Relaxed structures from a DFT study of CH2CHCH2NC adsorbed on Ni-terminated δ-Ni2Si(100) (axes b < a < c)

They can include metastable forms and reference structures, such as a clean host or a free molecule. Learned potentials proposed many of the starting structures, and made any amorphous part.

A slab (C4H5NNi48Si24), relaxed in rev-vdW-DF2 with the first 32 atoms held:
82
Lattice="10.2355 0 0 -0.551 10.2207 0 0 0 25" pbc="T T F"
Ni 0.311 1.679 6
Ni 7.85 4.234 6
Ni 5.154 6.789 6
Ni 2.457 9.344 6
Ni 4.737 0.949 6.646
Ni 2.041 3.504 6.646
Ni 9.58 6.059 6.646
Ni 6.883 8.614 6.646
Si 9.008 0.055 6.872
Si 6.311 2.61 6.872
Si 3.615 5.165 6.872
Si 0.918 7.72 6.872
Si 2.542 1.332 7.232
Si -0.155 3.887 7.232
Si 7.384 6.443 7.232
Si 4.687 8.998 7.232
Ni 8.507 2.226 7.459
Ni 5.81 4.782 7.459
Ni 3.114 7.337 7.459
Ni 0.417 9.892 7.459
Ni 6.777 0.401 8.104
Ni 4.081 2.956 8.104
Ni 1.384 5.511 8.104
Ni 8.923 8.067 8.104
Ni 0.762 2.154 8.508
Ni 8.3 4.709 8.508
Ni 5.604 7.264 8.508
Ni 2.907 9.819 8.508
Ni 9.268 0.329 9.154
Ni 6.571 2.884 9.154
Ni 3.874 5.439 9.154
Ni 1.178 7.994 9.154
Si 4.994 1.222 9.343
Si 2.309 3.772 9.324
Si 9.837 6.334 9.303
Si 7.134 8.892 9.319
Si 8.733 2.469 9.785
Si 6.036 5.017 9.79
Si 3.335 7.567 9.794
Si 0.638 10.122 9.793
Ni 2.774 1.575 9.924
Ni 0.086 4.136 9.895
Ni 7.611 6.692 9.897
Ni 4.915 9.245 9.924
Ni 7.188 0.859 10.53
Ni 4.509 3.393 10.538
Ni 1.799 5.925 10.579
Ni 9.315 8.499 10.588
Ni 0.347 1.71 11.048
Ni 2.494 9.381 11.041
Ni 7.891 4.274 11.057
Ni 5.186 6.822 11.051
Ni 2.03 3.489 11.548
Ni 9.547 6.048 11.514
Ni 6.86 8.586 11.542
Ni 4.713 0.926 11.574
Si 0.85 7.647 12.149
Si 2.521 1.318 12.25
Ni 8.478 2.203 12.239
Si -0.163 3.859 12.186
Ni 5.793 4.755 12.231
Si 7.375 6.443 12.215
Ni 3.086 7.311 12.23
Ni 0.395 9.862 12.236
Si 8.387 10.211 12.152
Si 6.238 2.535 12.293
Si 3.555 5.095 12.263
Si 4.672 8.977 12.254
Ni 6.748 0.352 12.873
Ni 4.039 2.918 12.896
Ni 1.321 5.469 12.964
Ni 8.899 8.058 13.032
C 0.473 5.628 14.534
C 9.393 8.653 14.937
C 8.365 7.707 15.005
H 9.168 9.718 15.018
H 7.331 8.058 15.105
H 7.845 5.596 15.173
H 0.183 8.368 15.184
N 9.884 5.81 15.37
C 8.564 6.32 15.596
H 8.375 6.369 16.682

A slab (C4H5NNi48Si24), relaxed in rev-vdW-DF2 with the first 32 atoms held:
82
Lattice="10.2355 0 0 -0.551 10.2207 0 0 0 25" pbc="T T F"
Ni 0.311 1.679 6
Ni 7.85 4.234 6
Ni 5.154 6.789 6
Ni 2.457 9.344 6
Ni 4.737 0.949 6.646
Ni 2.041 3.504 6.646
Ni 9.58 6.059 6.646
Ni 6.883 8.614 6.646
Si 9.008 0.055 6.872
Si 6.311 2.61 6.872
Si 3.615 5.165 6.872
Si 0.918 7.72 6.872
Si 2.542 1.332 7.232
Si -0.155 3.887 7.232
Si 7.384 6.443 7.232
Si 4.687 8.998 7.232
Ni 8.507 2.226 7.459
Ni 5.81 4.782 7.459
Ni 3.114 7.337 7.459
Ni 0.417 9.892 7.459
Ni 6.777 0.401 8.104
Ni 4.081 2.956 8.104
Ni 1.384 5.511 8.104
Ni 8.923 8.067 8.104
Ni 0.762 2.154 8.508
Ni 8.3 4.709 8.508
Ni 5.604 7.264 8.508
Ni 2.907 9.819 8.508
Ni 9.268 0.329 9.154
Ni 6.571 2.884 9.154
Ni 3.874 5.439 9.154
Ni 1.178 7.994 9.154
Si 4.997 1.219 9.344
Si 2.308 3.769 9.317
Si 9.833 6.334 9.3
Si 7.136 8.892 9.333
Si 8.731 2.467 9.788
Si 6.036 5.021 9.789
Si 3.334 7.568 9.794
Si 0.638 10.131 9.79
Ni 2.779 1.573 9.922
Ni 0.085 4.135 9.888
Ni 7.611 6.69 9.915
Ni 4.92 9.241 9.929
Ni 7.193 0.853 10.537
Ni 4.512 3.391 10.533
Ni 1.802 5.917 10.592
Ni 9.316 8.505 10.565
Ni 0.349 1.725 11.05
Ni 2.495 9.381 11.039
Ni 7.885 4.276 11.054
Ni 5.179 6.828 11.053
Ni 2.024 3.484 11.539
Ni 9.558 6.037 11.512
Ni 4.72 0.922 11.574
Ni 6.874 8.586 11.562
Si 0.852 7.65 12.094
Ni 8.487 2.207 12.23
Si -0.163 3.889 12.19
Ni 5.786 4.754 12.231
Si 3.547 5.097 12.221
Si 7.373 6.432 12.242
Ni 3.079 7.313 12.249
Ni 0.399 9.875 12.218
Si 8.387 10.211 12.232
Si 2.53 1.32 12.253
Si 6.247 2.535 12.284
Si 4.677 8.971 12.257
Ni 6.744 0.356 12.891
Ni 4.043 2.923 12.878
Ni 1.356 5.487 13.026
Ni 8.906 8.038 12.973
C 9.656 7.772 14.577
C 0.737 4.712 14.837
H 0.985 3.65 14.868
H 9.929 4.965 15.044
C 1.74 5.668 15.044
H 2.768 5.321 15.197
H 2.216 7.76 15.385
N 0.17 7.514 15.466
C 1.486 7.003 15.723
H 1.617 6.878 16.811

A slab (C4H5NNi48Si24), relaxed in rev-vdW-DF2 with the first 32 atoms held:
82
Lattice="10.2355 0 0 -0.551 10.2207 0 0 0 25" pbc="T T F"
Ni 0.311 1.679 6
Ni 7.85 4.234 6
Ni 5.154 6.789 6
Ni 2.457 9.344 6
Ni 4.737 0.949 6.646
Ni 2.041 3.504 6.646
Ni 9.58 6.059 6.646
Ni 6.883 8.614 6.646
Si 9.008 0.055 6.872
Si 6.311 2.61 6.872
Si 3.615 5.165 6.872
Si 0.918 7.72 6.872
Si 2.542 1.332 7.232
Si -0.155 3.887 7.232
Si 7.384 6.443 7.232
Si 4.687 8.998 7.232
Ni 8.507 2.226 7.459
Ni 5.81 4.782 7.459
Ni 3.114 7.337 7.459
Ni 0.417 9.892 7.459
Ni 6.777 0.401 8.104
Ni 4.081 2.956 8.104
Ni 1.384 5.511 8.104
Ni 8.923 8.067 8.104
Ni 0.762 2.154 8.508
Ni 8.3 4.709 8.508
Ni 5.604 7.264 8.508
Ni 2.907 9.819 8.508
Ni 9.268 0.329 9.154
Ni 6.571 2.884 9.154
Ni 3.874 5.439 9.154
Ni 1.178 7.994 9.154
Si 5.004 1.211 9.341
Si 2.297 3.771 9.303
Si 9.829 6.337 9.32
Si 7.138 8.888 9.355
Si 3.363 7.602 9.714
Si 8.743 2.47 9.784
Si 6.037 5.023 9.785
Si 0.654 10.133 9.795
Ni 2.777 1.571 9.917
Ni 0.093 4.152 9.906
Ni 7.613 6.69 9.939
Ni 4.926 9.246 9.955
Ni 7.208 0.838 10.527
Ni 9.324 8.535 10.528
Ni 4.515 3.337 10.58
Ni 1.847 6.038 10.589
Ni 0.355 1.744 11.046
Ni 7.91 4.276 11.028
Ni 5.094 6.84 11.06
Ni 2.511 9.249 11.103
Ni 2.022 3.518 11.529
Ni 9.582 6.033 11.548
Ni 4.682 0.916 11.572
Ni 6.854 8.572 11.588
Si 3.596 5.131 11.942
Si 0.872 7.686 12.124
Si 2.524 1.357 12.238
Ni 8.476 2.194 12.22
Si 6.233 2.529 12.189
Si -0.176 3.868 12.239
Ni 5.818 4.761 12.187
Ni 0.396 9.897 12.211
Si 7.388 6.425 12.273
Si 4.661 8.969 12.296
Si 8.386 10.195 12.279
Ni 3.108 7.309 12.669
Ni 6.737 0.364 12.867
Ni 8.921 8.021 12.877
Ni 4.04 2.973 13.019
Ni 1.302 5.489 12.978
C 2.735 6.38 14.178
N 2.246 5.423 14.784
H 5.235 1.898 15.049
C 4.227 2.307 14.96
C 4.013 3.687 14.971
H 4.874 4.362 15.037
H 3.418 1.622 15.228
H 1.92 3.502 15.49
C 2.721 4.254 15.512
H 2.87 4.557 16.565

A slab (C4H5NNi48Si24), relaxed in rev-vdW-DF2 with the first 32 atoms held:
82
Lattice="10.2355 0 0 -0.551 10.2207 0 0 0 25" pbc="T T F"
Ni 0.311 1.679 6
Ni 7.85 4.234 6
Ni 5.154 6.789 6
Ni 2.457 9.344 6
Ni 4.737 0.949 6.646
Ni 2.041 3.504 6.646
Ni 9.58 6.059 6.646
Ni 6.883 8.614 6.646
Si 9.008 0.055 6.872
Si 6.311 2.61 6.872
Si 3.615 5.165 6.872
Si 0.918 7.72 6.872
Si 2.542 1.332 7.232
Si -0.155 3.887 7.232
Si 7.384 6.443 7.232
Si 4.687 8.998 7.232
Ni 8.507 2.226 7.459
Ni 5.81 4.782 7.459
Ni 3.114 7.337 7.459
Ni 0.417 9.892 7.459
Ni 6.777 0.401 8.104
Ni 4.081 2.956 8.104
Ni 1.384 5.511 8.104
Ni 8.923 8.067 8.104
Ni 0.762 2.154 8.508
Ni 8.3 4.709 8.508
Ni 5.604 7.264 8.508
Ni 2.907 9.819 8.508
Ni 9.268 0.329 9.154
Ni 6.571 2.884 9.154
Ni 3.874 5.439 9.154
Ni 1.178 7.994 9.154
Si 4.995 1.216 9.324
Si 2.285 3.785 9.332
Si 7.144 8.88 9.339
Si 9.84 6.329 9.352
Si 8.76 2.49 9.72
Si 6.038 5.023 9.791
Si 3.347 7.587 9.783
Si 0.649 10.141 9.792
Ni 2.774 1.581 9.916
Ni 7.62 6.683 9.941
Ni 4.938 9.256 9.921
Ni 0.077 4.14 9.956
Ni 7.269 0.893 10.538
Ni 1.8 5.973 10.533
Ni 9.368 8.49 10.527
Ni 4.433 3.411 10.582
Ni 5.198 6.855 11.033
Ni 2.521 9.394 11.04
Ni 0.227 1.714 11.1
Ni 7.889 4.17 11.076
Ni 4.739 0.93 11.562
Ni 2 3.452 11.558
Ni 9.535 6.021 11.584
Ni 6.862 8.612 11.575
Si 6.249 2.593 11.97
Si 8.438 10.206 12.108
Si 2.548 1.325 12.234
Ni 5.77 4.788 12.198
Si 3.527 5.089 12.182
Ni 3.094 7.316 12.227
Ni 0.431 9.86 12.211
Si -0.197 3.85 12.303
Si 7.365 6.431 12.279
Si 0.846 7.638 12.277
Si 4.687 9.001 12.265
Ni 8.461 2.184 12.604
Ni 6.791 0.421 12.919
Ni 1.342 5.466 12.866
Ni 8.886 8.045 12.879
Ni 4.075 2.939 13.034
C 7.404 1.859 14.113
C 3.252 2.903 14.93
H 2.512 3.705 14.946
C 4.618 3.18 15.03
H 4.951 4.219 15.114
H 2.874 1.914 15.199
N 6.89 2.2 15.158
H 5.132 1.14 15.525
C 5.535 2.158 15.671
H 5.572 2.357 16.755

A slab (C4H5NNi48Si24), relaxed in rev-vdW-DF2 with the first 32 atoms held:
82
Lattice="10.2355 0 0 -0.551 10.2207 0 0 0 25" pbc="T T F"
Ni 0.311 1.679 6
Ni 7.85 4.234 6
Ni 5.154 6.789 6
Ni 2.457 9.344 6
Ni 4.737 0.949 6.646
Ni 2.041 3.504 6.646
Ni 9.58 6.059 6.646
Ni 6.883 8.614 6.646
Si 9.008 0.055 6.872
Si 6.311 2.61 6.872
Si 3.615 5.165 6.872
Si 0.918 7.72 6.872
Si 2.542 1.332 7.232
Si -0.155 3.887 7.232
Si 7.384 6.443 7.232
Si 4.687 8.998 7.232
Ni 8.507 2.226 7.459
Ni 5.81 4.782 7.459
Ni 3.114 7.337 7.459
Ni 0.417 9.892 7.459
Ni 6.777 0.401 8.104
Ni 4.081 2.956 8.104
Ni 1.384 5.511 8.104
Ni 8.923 8.067 8.104
Ni 0.762 2.154 8.508
Ni 8.3 4.709 8.508
Ni 5.604 7.264 8.508
Ni 2.907 9.819 8.508
Ni 9.268 0.329 9.154
Ni 6.571 2.884 9.154
Ni 3.874 5.439 9.154
Ni 1.178 7.994 9.154
Si 4.987 1.224 9.333
Si 9.849 6.319 9.344
Si 7.132 8.884 9.307
Si 2.296 3.78 9.354
Si 8.753 2.491 9.72
Si 6.048 5.024 9.796
Si 3.346 7.581 9.784
Si 0.648 10.134 9.789
Ni 2.772 1.584 9.94
Ni 7.62 6.686 9.915
Ni 4.926 9.258 9.921
Ni 0.083 4.131 9.956
Ni 7.225 0.909 10.539
Ni 4.484 3.425 10.529
Ni 1.818 5.95 10.538
Ni 9.366 8.437 10.572
Ni 5.197 6.853 11.043
Ni 2.523 9.4 11.031
Ni 0.254 1.726 11.079
Ni 7.891 4.14 11.114
Ni 6.854 8.628 11.54
Ni 4.751 0.931 11.568
Ni 2.012 3.465 11.586
Ni 9.522 6.012 11.575
Si 8.448 10.219 11.901
Si 6.259 2.584 12.13
Ni 5.78 4.795 12.218
Si 7.368 6.468 12.231
Ni 3.084 7.321 12.219
Si 0.835 7.625 12.215
Ni 0.432 9.86 12.198
Si 2.546 1.314 12.272
Si -0.19 3.842 12.297
Si 3.537 5.095 12.279
Si 4.686 9.003 12.273
Ni 8.488 2.141 12.601
Ni 4.068 2.92 12.88
Ni 1.333 5.465 12.879
Ni 6.782 0.423 12.964
Ni 8.895 8.122 13.002
C 8.169 0.904 14.125
H 0.617 0.329 14.829
C 8.239 7.814 14.925
C 9.409 8.579 14.957
N 8.822 0.552 15.083
H 8.285 6.743 15.13
H 7.265 8.29 15.058
H 0.124 8.072 15.157
C 9.468 10.045 15.364
H 9.682 10.1 16.445
